Relaxed structures: Fm-3m Al(111) on P21/c As2Se3(010)

15 cells of Al(111) on 2 of As2Se3(010), with [10-1] along [100]; the film is strained by +2.1% and −0.5% in the plane and −0.4% along its normal. The learned potential PET-MAD placed the film on the substrate, for up to three pairs of terminations. DFT then relaxed up to 6 Å on each side of the interface, with the rest of the substrate held and the rest of the film rigid, and the same atoms of each slab alone.

The strained slab of Fm-3m Al(111) alone (Al90), relaxed in r2SCAN+rVV10:
90
Lattice="-8.6126 0 0 -4.197 -12.1222 0 0 0 25.6" pbc="T T F"
Al -11.292 -10.308 7.066
Al -8.421 -10.308 7.066
Al -5.55 -10.308 7.066
Al -9.878 -7.884 7.066
Al -7.007 -7.884 7.066
Al -4.136 -7.884 7.066
Al -8.465 -5.459 7.066
Al -5.594 -5.459 7.066
Al -2.723 -5.459 7.066
Al -7.051 -3.035 7.066
Al -4.18 -3.035 7.066
Al -1.309 -3.035 7.066
Al -8.508 -0.611 7.066
Al -5.637 -0.611 7.066
Al -2.767 -0.611 7.066
Al -11.27 -11.928 9.374
Al -8.399 -11.928 9.374
Al -5.529 -11.928 9.374
Al -9.857 -9.504 9.374
Al -6.986 -9.504 9.374
Al -4.115 -9.504 9.374
Al -8.443 -7.08 9.374
Al -5.572 -7.08 9.374
Al -2.701 -7.08 9.374
Al -9.901 -4.655 9.374
Al -7.03 -4.655 9.374
Al -4.159 -4.655 9.374
Al -8.487 -2.231 9.374
Al -5.616 -2.231 9.374
Al -2.745 -2.231 9.374
Al -9.837 -11.133 11.656
Al -6.966 -11.133 11.656
Al -4.095 -11.133 11.656
Al -11.294 -8.708 11.656
Al -8.423 -8.708 11.656
Al -5.553 -8.708 11.656
Al -9.881 -6.284 11.656
Al -7.01 -6.284 11.656
Al -4.139 -6.284 11.656
Al -8.467 -3.859 11.656
Al -5.596 -3.859 11.656
Al -2.725 -3.859 11.656
Al -7.054 -1.435 11.656
Al -4.183 -1.435 11.656
Al -1.312 -1.435 11.656
Al -11.28 -10.325 13.943
Al -8.409 -10.325 13.943
Al -5.538 -10.325 13.943
Al -9.866 -7.9 13.943
Al -6.995 -7.9 13.943
Al -4.124 -7.9 13.943
Al -8.453 -5.476 13.943
Al -5.582 -5.476 13.943
Al -2.711 -5.476 13.943
Al -7.039 -3.051 13.943
Al -4.168 -3.051 13.943
Al -1.297 -3.051 13.943
Al -8.496 -0.627 13.943
Al -5.625 -0.627 13.943
Al -2.755 -0.627 13.943
Al -11.257 -11.957 16.225
Al -8.386 -11.957 16.225
Al -5.515 -11.957 16.225
Al -9.843 -9.532 16.225
Al -6.972 -9.532 16.225
Al -4.101 -9.532 16.225
Al -8.43 -7.108 16.225
Al -5.559 -7.108 16.225
Al -2.688 -7.108 16.225
Al -9.887 -4.683 16.225
Al -7.016 -4.683 16.225
Al -4.145 -4.683 16.225
Al -8.473 -2.259 16.225
Al -5.602 -2.259 16.225
Al -2.732 -2.259 16.225
Al -9.828 -11.155 18.534
Al -6.957 -11.155 18.534
Al -4.086 -11.155 18.534
Al -11.285 -8.73 18.534
Al -8.414 -8.73 18.534
Al -5.543 -8.73 18.534
Al -9.871 -6.306 18.534
Al -7.001 -6.306 18.534
Al -4.13 -6.306 18.534
Al -8.458 -3.881 18.534
Al -5.587 -3.881 18.534
Al -2.716 -3.881 18.534
Al -7.044 -1.457 18.534
Al -4.173 -1.457 18.534
Al -1.303 -1.457 18.534
